Relaxed structures: Fm-3m ScS(100) on P4/nmm ZrS(001)

1 cell of ScS(100) on 1 of ZrS(001), with [01-1] along [100]; the film is strained by −2.4% and −2.4% in the plane and +0.8% along its normal. The learned potential PET-MAD placed the film on the substrate, for up to three pairs of terminations. DFT then relaxed up to 6 Å on each side of the interface, with the rest of the substrate held and the rest of the film rigid, and the same atoms of each slab alone.

The interface (11 S, 5 Sc and 6 Zr atoms), relaxed in r2SCAN+rVV10:
22
Lattice="3.592 0 0 0 3.592 0 0 0 40.96" pbc="T T F"
S 1.79 3.582 6.633
Zr 3.586 1.785 7.357
Zr 1.796 3.581 9.3
S 0.001 1.786 10.011
S 1.796 0 12.329
Zr 0 1.796 12.951
Zr 1.796 0 15.019
S 0 1.796 15.641
S 1.796 0 17.908
Zr 0.001 1.796 18.5
Zr 1.796 0 20.576
S 0.001 1.796 21.119
S 1.796 0.002 23.551
Sc 0 1.798 23.786
Sc 1.797 0.003 26.222
S 0.001 1.799 26.326
S 1.797 0.004 28.896
Sc 0.001 1.8 28.896
S 0 1.795 31.446
Sc 1.797 3.591 31.555
Sc 0 1.794 33.914
S 1.796 3.59 34.268

The slab of P4/nmm ZrS(001) alone (6 S and 6 Zr atoms), relaxed in r2SCAN+rVV10:
12
Lattice="3.592 0 0 0 3.592 0 0 0 28" pbc="T T F"
S 1.79 3.582 6.649
Zr 3.586 1.785 7.373
Zr 1.796 3.581 9.316
S 0.001 1.786 10.026
S 1.796 0 12.345
Zr 0 1.796 12.967
Zr 1.796 0 15.035
S 0 1.796 15.657
S 1.797 3.591 17.93
Zr 0.001 1.795 18.432
Zr 1.796 3.59 20.484
S 0.001 1.794 21.128

The strained slab of Fm-3m ScS(100) alone (5 S and 5 Sc atoms), relaxed in r2SCAN+rVV10:
10
Lattice="3.592 0 0 0 3.592 0 0 0 24" pbc="T T F"
S 1.801 0.012 6.585
Sc 0.005 1.808 6.975
Sc 1.801 0.013 9.303
S 0.005 1.809 9.454
S 1.801 0.016 12.004
Sc 0.005 1.812 12.004
S 0.004 1.807 14.554
Sc 1.801 0.011 14.663
Sc 0.004 1.806 17.022
S 1.8 0.01 17.375
